Relaxed surfaces of Cu3Sn (Pmmn)

Miller indices refer to the conventional cell with roughly a = 4.3 Å, b = 5.4 Å, c = 4.8 Å. A slab's termination, or an adsorbate's site, needn't be the most stable one. Unless it was free, the lattice is the bulk crystal's, which may come from another functional.

A (100) slab (12 Cu and 4 Sn atoms), relaxed in r2SCAN:
16
Lattice="4.7924 0 0 0 5.4601 0 0 0 20.7115" pbc="T T F"
Sn 4.045 1.365 6.923
Cu 1.663 0.069 7.195
Cu 1.663 2.661 7.195
Cu 3.785 4.095 7.221
Sn 0.778 4.095 9.204
Cu 3.172 0.066 9.301
Cu 0.864 1.365 9.322
Cu 3.172 2.664 9.301
Cu 1.62 2.796 11.411
Cu 3.929 4.095 11.389
Cu 1.62 5.394 11.411
Sn 4.014 1.365 11.507
Cu 1.008 1.365 13.49
Cu 3.129 2.799 13.516
Cu 3.129 5.391 13.516
Sn 0.748 4.095 13.788

A (100) slab with F added as an adsorbate (24 Cu, 1 F and 8 Sn atoms), relaxed in r2SCAN with the first 16 atoms held:
33
Lattice="4.7924 5.4601 0 -4.7924 5.4601 0 0 0 20.7115" pbc="T T F"
Sn -0.748 1.365 5.673
Sn -0.748 6.825 5.673
Cu 1.663 2.661 5.945
Cu -3.129 5.529 5.945
Cu 1.663 5.529 5.945
Cu 1.663 8.121 5.945
Cu -1.008 4.095 5.971
Cu -1.008 9.555 5.971
Sn 0.778 4.095 7.954
Sn 0.778 9.555 7.954
Cu 0.864 1.365 8.072
Cu -1.62 2.664 8.051
Cu -1.62 5.526 8.051
Cu 3.172 5.526 8.051
Cu 0.864 6.825 8.072
Cu -1.62 8.124 8.051
Sn -0.765 1.365 10.212
Cu 1.609 2.777 10.185
Cu -0.866 4.087 10.175
Cu -3.184 5.413 10.185
Cu 1.65 5.402 10.169
Sn -0.778 6.825 10.218
Cu 1.65 8.249 10.169
Cu -0.866 9.564 10.175
Cu 0.922 6.825 12.199
Cu 1.045 1.365 12.299
Cu -1.665 2.822 12.308
Cu -1.637 5.413 12.276
Cu 3.127 5.368 12.308
Cu -1.637 8.238 12.276
Sn 0.785 4.145 12.523
Sn 0.785 9.505 12.523
F -0.779 1.365 13.493

A (100) slab with F added as an adsorbate (24 Cu, 1 F and 8 Sn atoms), relaxed in r2SCAN with the first 16 atoms held:
33
Lattice="4.7924 5.4601 0 -4.7924 5.4601 0 0 0 20.7115" pbc="T T F"
Sn -0.748 1.365 5.673
Sn -0.748 6.825 5.673
Cu 1.663 2.661 5.945
Cu -3.129 5.529 5.945
Cu 1.663 5.529 5.945
Cu 1.663 8.121 5.945
Cu -1.008 4.095 5.971
Cu -1.008 9.555 5.971
Sn 0.778 4.095 7.954
Sn 0.778 9.555 7.954
Cu 0.864 1.365 8.072
Cu -1.62 2.664 8.051
Cu -1.62 5.526 8.051
Cu 3.172 5.526 8.051
Cu 0.864 6.825 8.072
Cu -1.62 8.124 8.051
Cu -0.883 4.117 10.141
Cu 1.643 5.372 10.129
Cu 1.643 8.279 10.129
Cu -0.882 9.535 10.141
Sn -0.783 1.365 10.228
Cu 1.611 2.758 10.207
Cu -3.182 5.433 10.207
Sn -0.752 6.826 10.29
Cu 1.173 6.826 12.152
Cu 0.76 1.366 12.317
Cu -1.556 2.761 12.312
Cu -1.663 5.281 12.298
Cu 3.237 5.432 12.312
Cu -1.663 8.372 12.298
Sn 0.763 4.192 12.51
Sn 0.764 9.46 12.511
F -2.308 6.827 13.507

A (100) slab with F added as an adsorbate (24 Cu, 1 F and 8 Sn atoms), relaxed in r2SCAN with the first 16 atoms held:
33
Lattice="4.7924 5.4601 0 -4.7924 5.4601 0 0 0 20.7115" pbc="T T F"
Sn -0.748 1.365 5.673
Sn -0.748 6.825 5.673
Cu 1.663 2.661 5.945
Cu -3.129 5.529 5.945
Cu 1.663 5.529 5.945
Cu 1.663 8.121 5.945
Cu -1.008 4.095 5.971
Cu -1.008 9.555 5.971
Sn 0.778 4.095 7.954
Sn 0.778 9.555 7.954
Cu 0.864 1.365 8.072
Cu -1.62 2.664 8.051
Cu -1.62 5.526 8.051
Cu 3.172 5.526 8.051
Cu 0.864 6.825 8.072
Cu -1.62 8.124 8.051
Cu 1.642 2.769 10.136
Cu -0.941 4.095 10.09
Cu 1.642 5.421 10.136
Cu -0.877 9.555 10.129
Cu -3.188 5.403 10.175
Cu 1.605 8.247 10.175
Sn -0.768 1.378 10.285
Sn -0.768 6.812 10.285
Cu 1.025 1.405 12.224
Cu 3.066 5.341 12.248
Cu 1.025 6.785 12.224
Cu -1.726 8.309 12.248
Cu -1.649 2.833 12.273
Cu -1.649 5.357 12.273
Sn 0.733 9.555 12.551
Sn 0.698 4.095 12.972
F 0.826 4.095 14.927
